Relaxed structures from a DFT study of gaseous PHEt; name: ethylhydridophosphorus

They can include metastable forms and fragments. An ion may have rearranged or come apart. Learned potentials proposed many of the starting structures.

The neutral form of PHEt (2 C, 6 H and 1 P atoms, doublet), relaxed in ωB97X-D3(BJ):
9
pbc="F F F"
P 0.07 0.934 -1.604
H 1.349 0.794 -2.211
C -0.752 -0.197 0.82
C 0.448 -0.101 -0.122
H -1.052 0.793 1.173
H -1.612 -0.643 0.314
H -0.52 -0.811 1.694
H 0.756 -1.097 -0.459
H 1.313 0.329 0.395

The cation of PHEt (2 C, 6 H and 1 P atoms, charge +1, singlet), relaxed in ωB97X-D3(BJ):
9
pbc="F F F"
P -0.291 1.396 -0.356
H -1.369 1.319 0.557
C 0.541 -0.344 0.472
C -0.288 -0.357 -0.799
H 0.709 0.805 0.865
H 0.066 -0.786 1.344
H 1.597 -0.57 0.336
H 0.267 -0.58 -1.704
H -1.232 -0.883 -0.716

The anion of PHEt (2 C, 6 H and 1 P atoms, charge -1, singlet), relaxed in ωB97X-D3(BJ):
9
pbc="F F F"
P -1.245 1.556 -0.089
H -1.796 0.969 1.096
C 0.838 -0.411 0.309
C -0.303 0.014 -0.62
H 1.549 0.412 0.431
H 0.447 -0.643 1.306
H 1.381 -1.297 -0.059
H 0.11 0.237 -1.612
H -0.981 -0.838 -0.761
